Relaxed crystal structures

W2Re3C (P-6m2), relaxed in r2SCAN:
{"group": "P-6m2", "cell": {"a": 2.822, "c": 11.814}, "sites": [["C", "1a", 0, 0, 0], ["W", "2h", "1/3", "2/3", 0.1204], ["Re", "2g", 0, 0, 0.3172], ["Re", "1d", "1/3", "2/3", 0.5]]}

W2ReOs2C (P-6m2), relaxed in r2SCAN:
{"group": "P-6m2", "cell": {"a": 2.817, "c": 11.611}, "sites": [["C", "1a", 0, 0, 0], ["W", "2h", "1/3", "2/3", 0.1222], ["Os", "2g", 0, 0, 0.3162], ["Re", "1d", "1/3", "2/3", 0.5]]}

Re4OsC (P-6m2), relaxed in r2SCAN:
{"group": "P-6m2", "cell": {"a": 2.804, "c": 11.464}, "sites": [["C", "1a", 0, 0, 0], ["Re", "2h", "1/3", "2/3", 0.1221], ["Re", "2g", 0, 0, 0.3111], ["Os", "1d", "1/3", "2/3", 0.5]]}

Re4OsC (Pmm2), relaxed in r2SCAN:
{"group": "Pmm2", "cell": {"a": 2.802, "b": 11.476, "c": 4.854}, "sites": [["C", "1a", 0, 0, 0], ["C", "1c", 0.5, 0, 0.5005], ["Re", "2g", 0, 0.1215, 0.3336], ["Re", "2h", 0.5, 0.1219, 0.8333], ["Os", "2g", 0, 0.3088, -0.0015], ["Re", "2h", 0.5, 0.3101, 0.5019], ["Re", "1b", 0, 0.5, 0.334], ["Re", "1d", 0.5, 0.5, 0.8335]]}

WRe2Os2C (P-6m2), relaxed in r2SCAN:
{"group": "P-6m2", "cell": {"a": 2.803, "c": 11.557}, "sites": [["C", "1a", 0, 0, 0], ["Re", "2h", "1/3", "2/3", 0.1207], ["Os", "2g", 0, 0, 0.3051], ["W", "1d", "1/3", "2/3", 0.5]]}

WOs3 (P-6m2), relaxed in r2SCAN:
{"group": "P-6m2", "cell": {"a": 2.754, "c": 8.823}, "sites": [["W", "1a", 0, 0, 0], ["Os", "2h", "1/3", "2/3", 0.2569], ["Os", "1b", 0, 0, 0.5]]}

Re4IrC (Pmm2), relaxed in r2SCAN:
{"group": "Pmm2", "cell": {"a": 2.792, "b": 11.497, "c": 4.858}, "sites": [["C", "1a", 0, 0, 0], ["C", "1c", 0.5, 0, 0.5003], ["Re", "2g", 0, 0.1219, 0.334], ["Re", "2h", 0.5, 0.1208, 0.8338], ["Ir", "2g", 0, 0.3083, -0.0023], ["Re", "2h", 0.5, 0.3107, 0.5059], ["Re", "1b", 0, 0.5, 0.3338], ["Re", "1d", 0.5, 0.5, 0.8358]]}

Re4OsC (R-3m), relaxed in r2SCAN:
{"group": "R-3m", "cell": {"a": 2.8, "c": 34.656}, "sites": [["C", "3a", 0, 0, 0], ["Re", "6c", 0, 0, 0.3732], ["Re", "6c", 0, 0, 0.2293], ["Os", "3b", 0, 0, 0.5]]}

Re4OsC (P-3m1), relaxed in r2SCAN:
{"group": "P-3m1", "cell": {"a": 2.801, "c": 22.973}, "sites": [["Re", "2d", "1/3", "2/3", 0.0468], ["C", "2d", "2/3", "1/3", 0.1081], ["Re", "2d", "1/3", "2/3", 0.169], ["Re", "2d", "2/3", "1/3", 0.2634], ["Os", "2d", "1/3", "2/3", 0.3577], ["Re", "2d", "2/3", "1/3", 0.4518]]}
